Relaxed surfaces of CaSi (Cmcm)

Miller indices refer to the conventional cell with roughly a = 4.5 Å, b = 10.7 Å, c = 3.9 Å. A slab's termination, or an adsorbate's site, needn't be the most stable one. Unless it was free, the lattice is the bulk crystal's, which may come from another functional.

A (010) slab with H added as an adsorbate (8 Ca, 1 H and 8 Si atoms), relaxed in r2SCAN with the first 8 atoms held:
17
Lattice="3.9018 4.5463 0 -3.9018 4.5463 0 0 0 23.3212" pbc="T T F"
Ca -2.926 4.546 6.326
Ca 0.975 4.546 6.326
Si -0.975 2.273 6.985
Si -0.975 6.819 6.985
Si 0.975 2.273 8.465
Si 0.975 6.819 8.465
Ca -0.975 4.546 9.221
Ca 2.926 4.546 9.221
Ca 0.976 6.819 11.646
Ca 0.976 2.274 11.661
Si -0.975 4.546 12.312
Si 2.927 4.547 12.313
Si 0.976 4.492 13.761
Si -2.926 4.601 13.761
Ca -1.184 2.273 14.787
Ca -0.766 6.82 14.787
H 0.976 6.82 16.159

A (010) slab with H added as an adsorbate (8 Ca, 1 H and 8 Si atoms), relaxed in r2SCAN with the first 8 atoms held:
17
Lattice="3.9018 4.5463 0 -3.9018 4.5463 0 0 0 23.3212" pbc="T T F"
Ca -2.926 4.546 6.326
Ca 0.975 4.546 6.326
Si -0.975 2.273 6.985
Si -0.975 6.819 6.985
Si 0.975 2.273 8.465
Si 0.975 6.819 8.465
Ca -0.975 4.546 9.221
Ca 2.926 4.546 9.221
Ca 0.989 2.241 11.663
Ca 0.989 6.852 11.663
Si 2.882 4.546 12.216
Si -0.957 4.546 12.399
Si 1.05 4.546 13.773
Si -2.823 4.546 14.021
Ca -0.918 2.297 14.567
Ca -0.918 6.796 14.567
H -1.509 4.546 15.16

A (010) slab with H added as an adsorbate (8 Ca, 1 H and 8 Si atoms), relaxed in r2SCAN with the first 8 atoms held:
17
Lattice="3.9018 4.5463 0 -3.9018 4.5463 0 0 0 23.3212" pbc="T T F"
Ca -2.926 4.546 6.326
Ca 0.975 4.546 6.326
Si -0.975 2.273 6.985
Si -0.975 6.819 6.985
Si 0.975 2.273 8.465
Si 0.975 6.819 8.465
Ca -0.975 4.546 9.221
Ca 2.926 4.546 9.221
Ca 0.982 2.273 11.661
Ca 0.969 6.819 11.661
Si -0.975 4.542 12.305
Si 2.926 4.551 12.305
Si -2.926 4.546 13.761
Si 0.975 4.546 13.761
Ca -0.975 2.273 14.719
Ca -0.975 6.819 14.8
H -0.975 6.819 16.824

A (010) slab with NH2 added as an adsorbate (8 Ca, 2 H, 1 N and 8 Si atoms), relaxed in r2SCAN with the first 8 atoms held:
19
Lattice="3.9018 4.5463 0 -3.9018 4.5463 0 0 0 23.3212" pbc="T T F"
Ca -2.926 4.546 6.326
Ca 0.975 4.546 6.326
Si -0.975 2.273 6.985
Si -0.975 6.819 6.985
Si 0.975 2.273 8.465
Si 0.975 6.819 8.465
Ca -0.975 4.546 9.221
Ca 2.926 4.546 9.221
Ca 0.975 6.819 11.64
Ca 0.975 2.273 11.658
Si -0.975 4.546 12.315
Si 2.926 4.546 12.315
Si 0.975 4.487 13.754
Si -2.926 4.606 13.754
Ca -1.184 2.273 14.8
Ca -0.767 6.819 14.8
N 0.975 6.819 16.44
H 0.975 6.013 17.064
H 0.975 7.626 17.064

A (010) slab (8 Ca and 8 Si atoms), relaxed in r2SCAN with the first 8 atoms held:
16
Lattice="3.9018 4.5463 0 -3.9018 4.5463 0 0 0 23.3212" pbc="T T F"
Ca -2.926 4.546 6.326
Ca 0.975 4.546 6.326
Si -0.975 2.273 6.985
Si -0.975 6.819 6.985
Si 0.975 2.273 8.465
Si 0.975 6.819 8.465
Ca -0.975 4.546 9.221
Ca 2.926 4.546 9.221
Ca 0.975 2.273 11.598
Ca 0.975 6.819 11.598
Si -0.975 4.546 12.358
Si 2.926 4.546 12.358
Si -2.926 4.547 13.837
Si 0.975 4.546 13.837
Ca -0.976 2.273 14.498
Ca -0.975 6.819 14.498
